Relaxed surfaces of Cd3Ga3Si2SbO14 (P321)

Miller indices refer to the conventional cell with roughly a = 8.1 Å, c = 5.0 Å. A slab's termination, or an adsorbate's site, needn't be the most stable one. Unless it was free, the lattice is the bulk crystal's, which may come from another functional.

A (10-10) slab (6 Cd, 6 Ga, 28 O, 2 Sb and 4 Si atoms), relaxed in PBEsol with the first 18 atoms held:
46
Lattice="4.9486 0 0 0 8.0282 0 0 0 28.5639" pbc="T T F"
O 3.765 5.239 11.833
O 1.496 7.282 11.82
O 1.183 4.291 12.38
Ga 2.474 2.988 12.582
Si 2.194 0 13.123
O 3.801 0 13.123
O 1.496 1.502 13.128
Cd 0 5.722 13.764
O 3.453 3.259 14.143
O 1.496 7.273 14.421
Cd 0 1.708 14.8
O 1.147 4.014 15.441
Si 2.755 4.014 15.441
O 3.453 5.516 15.436
Ga 2.474 7.002 15.982
O 3.765 0.277 16.184
O 1.183 1.225 16.731
O 3.453 3.267 16.744
O 3.118 6.942 7.234
Cd 4.907 6.222 8.098
O 3.227 1.481 8.245
Si 2.661 7.974 8.38
O 1.082 7.968 8.738
O 3.784 4.287 9.208
Ga 2.764 2.761 9.379
O 1.215 5.303 9.771
O 3.455 7.397 9.8
O 1.122 2.557 10.174
Cd 0.1 0.59 10.691
Sb 0.044 4.099 10.766
Ga 2.525 6.142 10.769
O 3.678 2.543 11.215
O 1.27 6.557 17.349
Sb 4.904 0.085 17.798
Ga 2.424 2.128 17.795
Cd 4.848 4.604 17.873
O 3.826 6.572 18.39
O 3.733 1.289 18.793
O 1.493 3.383 18.764
Ga 2.185 6.775 19.185
O 1.164 0.273 19.356
O 3.867 3.954 19.826
Si 2.288 3.96 20.184
O 1.721 5.495 20.319
Cd 0.042 2.208 20.466
O 1.831 2.928 21.33

A (11-21) slab (12 Cd, 12 Ga, 56 O, 4 Sb and 8 Si atoms), relaxed in PBEsol with the first 38 atoms held:
92
Lattice="9.4308 0 0 -0.8205 9.395 0 0 0 26.6571" pbc="T T F"
O 0.607 2.164 11.107
O 8.117 3.918 11.113
Si 4.042 0.981 11.32
Cd 7.156 1.897 11.375
Cd 1.267 7.294 11.375
O 5.578 5.277 11.497
O 8.448 6.887 11.741
Ga 7.365 5.406 11.94
Ga 4.745 7.807 11.94
O 1.174 4.711 11.979
Cd 3.739 4.08 12.238
O 5.044 0.152 12.346
O 3.13 1.914 12.34
O 3.197 6.925 12.478
O 0.259 9.052 12.496
Ga 1.351 1.474 12.667
Sb 7.79 8.5 12.702
O 6.126 7.494 13.123
O 8.188 0.975 13.232
O 5.795 2.893 13.425
O 7.648 4.907 13.711
O 0.919 2.524 14.122
Si 2.927 6.624 14.084
O 3.204 4.997 14.224
O 1.283 6.751 14.231
Si 6.639 3.814 14.438
Cd 4.684 0.732 14.493
Cd 0.322 4.73 14.493
O 8.175 8.11 14.614
O 2.434 0.325 14.859
Ga 8.162 1.245 15.057
O 3.771 7.544 15.097
Ga 0.531 8.24 15.057
Cd 6.336 6.913 15.355
O 7.641 2.986 15.464
O 5.727 4.747 15.457
O 6.614 0.363 15.595
O 3.676 2.49 15.614
O -0.247 6.333 7.393
O 1.512 8.613 7.523
O 5.299 1.385 7.701
Si 6.866 1.167 7.928
O 7.963 2.275 8.063
O 3.814 5.938 8.058
O 6.33 9.01 8.094
Cd 8.111 4.62 8.244
Si 0.547 7.45 8.215
O 2.781 2.917 8.31
Cd 3.375 8.162 8.466
O 5.848 4.056 8.69
Cd 1.704 1.052 8.848
Ga 4.543 2.75 8.753
Ga 2.297 4.847 8.851
O -0.392 8.499 9.151
O 0.608 4.141 9.348
O 6.936 6.342 9.288
O 1.556 6.654 9.314
Ga 7.263 8.142 9.435
Sb 5.102 5.646 9.555
O 4.699 7.542 10.128
O 3.543 4.58 10.211
O 3.153 0.039 10.361
O 5.056 1.962 10.463
Si 0.354 3.785 10.931
O 6.897 9.114 11.011
Ga 3.946 4.339 15.745
Sb 1.712 1.951 15.821
O 0.096 0.92 16.222
O 1.476 3.827 16.432
O 8.298 5.823 16.719
O 0.759 7.822 16.893
Si 6.414 0.026 17.205
O 3.715 5.461 17.194
Cd 2.953 7.527 17.225
O 5.859 7.8 17.295
O 4.773 0.146 17.488
Ga 3.998 1.803 17.617
O 2.231 1.437 17.691
Cd 7.645 3.592 17.658
Si -0.201 6.71 17.713
O 5.123 3.119 18.041
O 7.264 0.953 18.179
Ga 1.326 4.079 18.382
Cd -0.022 0.778 18.46
O 0.905 5.863 18.554
O -0.039 2.944 18.782
Ga 6.512 6.895 18.789
O 8.239 7.626 18.753
Sb 4.509 4.837 18.86
O 6.505 5.035 18.876
O 2.903 3.967 19.459
O 4.706 6.684 19.522

A (21-31) slab (15 Cd, 15 Ga, 70 O, 5 Sb and 10 Si atoms), relaxed in PBEsol with the first 45 atoms held:
115
Lattice="9.4308 0 0 1.7761 12.6194 0 0 0 27.097" pbc="T T F"
Cd 3.864 12.566 11.3
Ga 5.566 0.583 11.72
O 5.044 2.37 11.684
Ga 1.351 3.73 11.669
O 7.648 7.315 11.832
Si 2.927 9.07 11.769
O 11.044 12.262 11.755
O 10.713 9.23 11.88
O 8.175 10.641 11.916
O 1.079 1.927 11.952
O 5.795 5.293 12.052
Sb 8.61 1.443 12.288
O 8.188 3.386 12.339
O 3.204 7.529 12.307
Ga 9.961 10.876 12.313
O 3.771 10.212 12.523
O 5.793 12.481 12.46
Cd 9.753 7.336 12.633
O 0.919 5.107 12.82
Si 6.639 6.435 12.806
O 6.946 0.572 12.944
Cd 6.336 9.665 12.93
Cd 4.684 3.462 13.621
O 5.727 7.591 13.563
Ga 8.162 4.099 14.041
O 7.641 5.886 14.005
Ga 3.948 7.246 13.99
O 2.434 3.158 14.076
Si 5.524 12.586 14.09
O 2.103 0.126 14.201
O 8.995 1.537 14.237
O 10.244 10.83 14.153
O 3.676 5.443 14.273
O 8.392 8.808 14.373
Ga 1.351 1.772 14.634
Sb 1.776 4.958 14.609
O 5.8 11.044 14.628
O 1.354 6.902 14.66
O 4.591 1.109 14.844
O 6.614 3.377 14.781
Cd 2.919 10.852 14.954
O 3.516 8.622 15.14
Si 9.235 9.95 15.127
Cd 7.156 0.561 15.251
O 9.543 4.088 15.265
O 2.225 0.276 7.298
O 2.359 10.482 7.697
O 0.776 4.337 7.782
Cd 1.474 2.385 8.178
Si 3.042 11.847 8.171
O 6.369 10.402 8.435
Cd 4.005 0.023 8.497
O 0.222 0.451 8.714
Cd 1.326 8.857 8.874
Si 9.785 5.288 9.043
O 8.109 5.716 9.163
O 1.232 6.637 9.316
O 9.525 10.963 9.444
O 5.563 7.567 9.517
O 8.458 8.691 9.498
Ga 4.928 9.484 9.487
O 4.034 11.431 9.487
O 3.285 1.939 9.625
O 5.166 4.028 9.592
Ga 8.183 0.057 9.655
Ga 7.364 7.268 9.848
Sb 7.681 10.437 9.95
O 7.428 12.489 9.997
O 3.246 8.925 10.144
O 9.725 4.142 10.259
Si 4.156 3.075 10.43
Cd 7.218 4.001 10.375
O 7.73 1.593 10.514
Cd 4.22 6.107 10.471
O 6.039 9.905 10.896
O 3.124 4.125 11.218
Cd 7.368 6.928 15.936
O 8.328 11.098 15.916
O 10.288 9.409 16.295
Ga 6.568 10.779 16.259
Si 6.368 3.541 16.416
Ga 1.295 7.604 16.385
O 1.663 1.71 16.542
O 2.199 4.816 16.531
O 5.209 6.753 16.497
O 10.874 12.526 16.46
O 4.752 3.843 16.703
Ga 3.87 5.51 16.654
Cd 3.845 1.813 16.795
O 6.361 9.05 16.842
O 6.445 1.951 16.941
O 7.323 4.627 17.048
Sb 4.332 8.497 16.996
O 3.862 10.435 17.033
O 9.183 6.893 17.083
Si 0.522 0.85 17.439
O 2.848 7.249 17.36
O 6.099 12.12 17.525
Cd 9.46 4.296 17.599
O 8.992 2.004 18.209
Cd 9.789 10.164 18.392
Ga 7.295 1.387 18.512
Ga 4.356 11.447 18.517
O 1.312 0.082 18.636
O 9.028 12.141 18.648
Si 9.165 6.988 18.811
Ga 6.598 8.689 18.904
O 4.776 8.75 18.905
O 7.553 7.224 19.123
O 10.099 8.274 19.134
O 9.672 5.544 19.281
Sb 7.133 12.039 19.292
O 7.597 10.155 19.377
O 5.725 1.307 19.599
O 5.384 11.711 20.033

A (10-11) slab (9 Cd, 9 Ga, 42 O, 3 Sb and 6 Si atoms), relaxed in PBEsol with the first 28 atoms held:
69
Lattice="8.0282 0 0 4.0141 8.5339 0 0 0 26.5453" pbc="T T F"
Cd 6.32 0.459 11.13
O 4.761 2.91 11.222
O 7.751 2.273 11.292
Ga 5.977 4.304 11.43
O 4.761 5.698 11.639
O 7.751 6.336 11.569
Cd 6.32 8.149 11.731
O 2.512 1.845 11.98
Si 4.014 2.253 12.546
Ga 9.054 2.857 12.461
O 4.769 0.791 12.73
O 9.531 4.607 12.799
O 4.014 8.293 13.037
O 6.803 4.216 13.078
Cd 3.416 5.739 13.446
Sb 8.028 5.739 13.446
O 6.803 7.262 13.815
O 4.014 3.186 13.855
O 9.531 6.871 14.093
O 8.783 2.153 14.163
Si 8.028 0.691 14.347
Ga 5.04 0.087 14.432
O 6.526 1.099 14.913
Cd 6.32 3.329 15.162
O 7.751 5.142 15.324
O 4.761 5.78 15.253
Ga 5.977 7.174 15.462
O 3.737 0.671 15.601
O 4.858 0.261 7.175
O 4.508 3.251 7.437
O 7.186 3.142 7.492
Ga 5.642 1.864 7.634
O 6.499 7.34 7.593
Cd 5.861 5.034 7.812
Si 8.058 7.799 8.16
O 8.826 6.434 8.536
O 1.386 1.796 8.594
Ga 1.726 0.043 8.784
Cd 3.153 3.378 8.983
O 4.047 5.524 9.03
O 6.549 1.331 9.2
Sb 7.885 2.806 9.319
O 3.493 0.08 9.532
O 6.839 4.457 9.829
O 9.401 4.003 9.992
Ga 8.936 5.792 10.222
O 4.731 7.881 10.169
Si 3.978 6.41 10.347
O 10.481 6.742 10.887
Cd 2.566 2.548 15.534
O 0.736 0.039 15.694
O 2.53 4.719 16.333
Si 4.062 5.241 16.645
Ga 8.952 5.69 16.612
O 5.006 3.887 16.887
O 6.861 7.048 17
O 9.45 7.408 16.966
Cd 7.274 0.066 17.306
O 7.74 2.427 17.321
Sb 3.931 0.064 17.647
O 3.151 1.962 17.885
O 4.159 6.295 17.881
O 8.253 4.976 18.24
O 5.565 1.024 18.325
Ga 4.806 2.69 18.302
Si 7.413 3.635 18.256
Cd 6.072 6.366 18.947
O 6.135 3.722 19.256
O 7.345 7.981 19.381
